Relaxed crystal structures

Zr5PdGe2 (Cmcm), relaxed in r2SCAN:
{"group": "Cmcm", "cell": {"a": 14.219, "b": 8.073, "c": 5.553}, "sites": [["Zr", "8e", 0.331, 0, 0], ["Zr", "4c", 0, 0.2374, 0.25], ["Zr", "8g", 0.1242, 0.8699, 0.25], ["Pd", "4c", 0, 0.5869, 0.25], ["Ge", "8g", 0.3077, 0.6905, 0.25]]}

Ca3YRu4Ge2Si2 (P4mm), relaxed in r2SCAN:
{"group": "P4mm", "cell": {"a": 4.27, "c": 13.193}, "sites": [["Ru", "2c", 0.5, 0, 0], ["Ru", "2c", 0.5, 0, 0.4965], ["Si", "1a", 0, 0, 0.0885], ["Si", "1b", 0.5, 0.5, 0.9133], ["Y", "1b", 0.5, 0.5, 0.1517], ["Ca", "1a", 0, 0, 0.8379], ["Ge", "1a", 0, 0, 0.5908], ["Ge", "1b", 0.5, 0.5, 0.4004], ["Ca", "1b", 0.5, 0.5, 0.6563], ["Ca", "1a", 0, 0, 0.3375]]}

CaY2Ir2GeSi2 (Cmcm), relaxed in r2SCAN:
{"group": "Cmcm", "cell": {"a": 4.23, "b": 10.628, "c": 13.892}, "sites": [["Y", "8f", 0, 0.4199, 0.1149], ["Ca", "4c", 0, 0.141, 0.25], ["Ir", "8f", 0, 0.7101, 0.0742], ["Si", "8f", 0, 0.1154, 0.038], ["Ge", "4c", 0, 0.836, 0.25]]}

CaY2Rh2GeSi2 (Cmcm), relaxed in r2SCAN:
{"group": "Cmcm", "cell": {"a": 4.217, "b": 10.626, "c": 14.013}, "sites": [["Y", "8f", 0, 0.4174, 0.1136], ["Ca", "4c", 0, 0.1401, 0.25], ["Rh", "8f", 0, 0.7119, 0.0723], ["Si", "8f", 0, 0.1135, 0.0382], ["Ge", "4c", 0, 0.8373, 0.25]]}

Ca3Y3Ir4Ge2Si4 (Amm2), relaxed in r2SCAN:
{"group": "Amm2", "cell": {"a": 13.831, "b": 4.205, "c": 10.785}, "sites": [["Ca", "4c", 0.1345, 0, 0.42], ["Ca", "2a", 0, 0, 0.1371], ["Ir", "4c", 0.1773, 0, 0.7119], ["Si", "4c", 0.2153, 0, 0.1216], ["Ge", "2a", 0, 0, 0.826], ["Y", "4c", 0.3632, 0, 0.5704], ["Y", "2b", 0.5, 0, 0.8481], ["Ir", "4c", 0.3332, 0, 0.2885], ["Si", "4c", 0.2901, 0, 0.8818], ["Ge", "2b", 0.5, 0, 0.1542]]}

CaY5RuIr3Ge2Si4 (Cm), relaxed in r2SCAN:
{"group": "Cm", "cell": {"a": 10.685, "b": 4.204, "c": 13.856, "beta": 89.81}, "sites": [["Y", "2a", 0.42, 0, 0.114], ["Y", "2a", 0.418, 0, 0.3865], ["Ca", "2a", 0.1401, 0, 0.2512], ["Ir", "2a", 0.7105, 0, 0.0765], ["Ir", "2a", 0.7109, 0, 0.4285], ["Si", "2a", 0.1187, 0, 0.0388], ["Si", "2a", 0.1147, 0, 0.4629], ["Ge", "2a", 0.8346, 0, 0.2508], ["Y", "2a", 0.5755, 0, 0.6158], ["Y", "2a", 0.5761, 0, 0.8883], ["Y", "2a", 0.8535, 0, 0.7497], ["Ir", "2a", 0.2878, 0, 0.5789], ["Ru", "2a", 0.2891, 0, 0.9231], ["Si", "2a", 0.8862, 0, 0.5405], ["Si", "2a", 0.8818, 0, 0.961], ["Ge", "2a", 0.1604, 0, 0.7516]]}

CaLu2Rh2GeSi2 (Cmcm), relaxed in r2SCAN:
{"group": "Cmcm", "cell": {"a": 4.16, "b": 10.475, "c": 13.794}, "sites": [["Lu", "8f", 0, 0.4175, 0.113], ["Ca", "4c", 0, 0.1394, 0.25], ["Rh", "8f", 0, 0.7112, 0.0735], ["Si", "8f", 0, 0.1102, 0.0375], ["Ge", "4c", 0, 0.8411, 0.25]]}

Ca3Lu3Ir3PtGe2Si4 (Cm), relaxed in r2SCAN:
{"group": "Cm", "cell": {"a": 10.485, "b": 4.191, "c": 13.895, "beta": 90.04}, "sites": [["Ca", "2a", 0.42, 0, 0.114], ["Ca", "2a", 0.4302, 0, 0.3892], ["Ca", "2a", 0.1397, 0, 0.2526], ["Pt", "2a", 0.7051, 0, 0.0936], ["Ir", "2a", 0.7219, 0, 0.4342], ["Si", "2a", 0.1302, 0, 0.0266], ["Si", "2a", 0.1289, 0, 0.4714], ["Ge", "2a", 0.8359, 0, 0.2584], ["Lu", "2a", 0.5824, 0, 0.6168], ["Lu", "2a", 0.588, 0, 0.8874], ["Lu", "2a", 0.8605, 0, 0.7497], ["Ir", "2a", 0.301, 0, 0.588], ["Ir", "2a", 0.308, 0, 0.9012], ["Si", "2a", 0.8981, 0, 0.545], ["Si", "2a", 0.8918, 0, 0.9566], ["Ge", "2a", 0.1619, 0, 0.748]]}

Ca2Y4Ir4Ge3Si3 (Cm), relaxed in r2SCAN:
{"group": "Cm", "cell": {"a": 10.666, "b": 4.249, "c": 13.896, "beta": 90.05}, "sites": [["Y", "2a", 0.42, 0, 0.115], ["Y", "2a", 0.4231, 0, 0.3856], ["Ca", "2a", 0.1446, 0, 0.2507], ["Ir", "2a", 0.7194, 0, 0.0761], ["Ir", "2a", 0.7126, 0, 0.4258], ["Ge", "2a", 0.1123, 0, 0.0394], ["Si", "2a", 0.119, 0, 0.4622], ["Ge", "2a", 0.8393, 0, 0.2507], ["Y", "2a", 0.5832, 0, 0.6145], ["Y", "2a", 0.5838, 0, 0.8849], ["Ca", "2a", 0.8621, 0, 0.7491], ["Ir", "2a", 0.293, 0, 0.5738], ["Ir", "2a", 0.2953, 0, 0.9232], ["Si", "2a", 0.8867, 0, 0.5377], ["Si", "2a", 0.8842, 0, 0.9598], ["Ge", "2a", 0.167, 0, 0.7496]]}

U3GeSi4 (Amm2), relaxed in r2SCAN:
{"group": "Amm2", "cell": {"a": 4.322, "b": 11.353, "c": 6.523}, "sites": [["U", "2a", 0, 0, 0.635], ["U", "4d", 0, 0.3201, 0.6626], ["Ge", "2b", 0.5, 0, 0.2349], ["Si", "4e", 0.5, 0.1348, 0.8508], ["Si", "4e", 0.5, 0.3325, -0.0136]]}

CaLu2Rh2GeSi2 (Cmc21), relaxed in r2SCAN:
{"group": "Cmc2_1", "cell": {"a": 4.155, "b": 10.571, "c": 13.641}, "sites": [["Ca", "4a", 0, 0.4273, 0.112], ["Lu", "4a", 0, 0.4209, 0.3845], ["Lu", "4a", 0, 0.1509, 0.2446], ["Rh", "4a", 0, 0.7176, 0.0705], ["Rh", "4a", 0, 0.7059, 0.4148], ["Si", "4a", 0, 0.1206, 0.0316], ["Si", "4a", 0, 0.1066, 0.4534], ["Ge", "4a", 0, 0.8417, 0.2504]]}

CaLu2Rh2GeSi2 (Cmcm), relaxed in r2SCAN:
{"group": "Cmcm", "cell": {"a": 4.119, "b": 37.256, "c": 4.005}, "sites": [["Ge", "4c", 0, 0.0219, 0.25], ["Ca", "4c", 0, 0.4588, 0.25], ["Lu", "4c", 0, 0.1045, 0.25], ["Si", "4c", 0, 0.3754, 0.25], ["Rh", "4c", 0, 0.8382, 0.25], ["Rh", "4c", 0, 0.6616, 0.25], ["Si", "4c", 0, 0.1996, 0.25], ["Lu", "4c", 0, 0.2804, 0.25]]}
